Relaxed structures: P4/nmm BiOCl(001) on I-42d MgGeP2(001)

2 cells of BiOCl(001) on 1 of MgGeP2(001), with [1-10] along [100]; the film is strained by +4.4% and +4.4% in the plane and −5.9% along its normal. The learned potential PET-MAD placed the film on the substrate, for up to three pairs of terminations. DFT then relaxed up to 6 Å on each side of the interface, with the rest of the substrate held and the rest of the film rigid, and the same atoms of each slab alone.

The interface (12 Bi, 12 Cl, 7 Ge, 7 Mg, 12 O and 14 P atoms), relaxed in r2SCAN+rVV10:
64
Lattice="5.7457 0 0 0 5.7457 0 0 0 51.84" pbc="T T F"
P 1.785 5.027 6.619
Mg 2.581 3.058 7.91
Ge 0.434 5.415 8.262
P 4.481 4.212 9.298
P 1.267 1.479 9.402
Mg 2.942 0.008 10.647
Ge 5.731 2.866 10.76
P 1.465 4.161 12.011
P 4.308 1.596 12.06
Mg 0 0 13.361
Ge 2.873 2.873 13.361
P 1.61 1.436 14.684
P 4.136 4.309 14.684
Ge 2.873 0 16.008
Mg 0 2.873 16.008
P 4.309 1.263 17.331
P 1.436 4.483 17.331
Ge 0 0 18.655
Mg 2.873 2.873 18.655
P 1.331 1.378 20.015
P 4.462 4.322 19.968
Ge 5.728 2.845 21.228
Mg 2.906 5.686 21.475
P 4.235 1.76 22.599
P 1.171 4.163 22.819
Ge 3.532 3.673 23.773
Mg 0.289 0.578 23.945
P 1.505 2.788 24.492
Cl 0.955 5.732 26.282
Cl 4.169 2.584 26.513
Bi 1.049 2.731 27.621
Bi 3.978 5.592 27.788
O 2.549 1.229 28.89
O 5.394 1.214 28.923
O 2.543 4.159 28.864
O 5.415 4.167 28.878
Bi 3.921 2.7 30.054
Bi 1.086 5.584 30.093
Cl 1.13 2.679 31.354
Cl 4.003 5.552 31.354
Cl 4.003 2.68 33.37
Cl 1.13 5.553 33.37
Bi 1.127 2.679 34.636
Bi 4 5.551 34.636
O 2.565 1.242 35.821
O 5.438 1.241 35.819
O 2.565 4.114 35.819
O 5.438 4.114 35.821
Bi 4.006 2.681 37.005
Bi 1.133 5.553 37.005
Cl 1.13 2.679 38.27
Cl 4.003 5.552 38.27
Cl 4.003 2.68 40.286
Cl 1.13 5.553 40.286
Bi 1.117 2.693 41.571
Bi 3.989 5.566 41.571
O 2.56 1.249 42.747
O 5.434 1.251 42.744
O 2.561 4.124 42.744
O 5.433 4.122 42.747
Bi 3.998 2.693 43.926
Bi 1.125 5.566 43.926
Cl 1.125 2.674 45.23
Cl 3.998 5.547 45.23

The strained slab of P4/nmm BiOCl(001) alone (12 Bi, 12 Cl and 12 O atoms), relaxed in r2SCAN+rVV10:
36
Lattice="5.7457 0 0 0 5.7457 0 0 0 32" pbc="T T F"
Cl 4.007 2.64 6.575
Cl 1.123 5.492 6.568
Bi 4.026 0.035 7.91
Bi 1.148 2.928 7.901
O 2.583 1.337 9.095
O 5.44 1.334 9.094
O 2.568 4.209 9.091
O 5.455 4.212 9.094
Bi 4.015 2.846 10.268
Bi 1.146 5.736 10.275
Cl 1.137 2.713 11.556
Cl 4.01 5.586 11.556
Cl 4.01 2.715 13.572
Cl 1.137 5.587 13.572
Bi 1.134 2.713 14.838
Bi 4.007 5.586 14.838
O 2.572 1.276 16.023
O 5.445 1.275 16.022
O 2.572 4.148 16.022
O 5.445 4.149 16.023
Bi 4.013 2.715 17.207
Bi 1.14 5.587 17.207
Cl 1.137 2.713 18.472
Cl 4.01 5.586 18.472
Cl 4.01 2.715 20.488
Cl 1.137 5.587 20.488
Bi 1.123 2.727 21.773
Bi 3.996 5.6 21.773
O 2.567 1.284 22.949
O 5.441 1.285 22.946
O 2.568 4.158 22.946
O 5.44 4.156 22.949
Bi 4.004 2.727 24.128
Bi 1.131 5.6 24.128
Cl 1.132 2.708 25.432
Cl 4.005 5.581 25.432
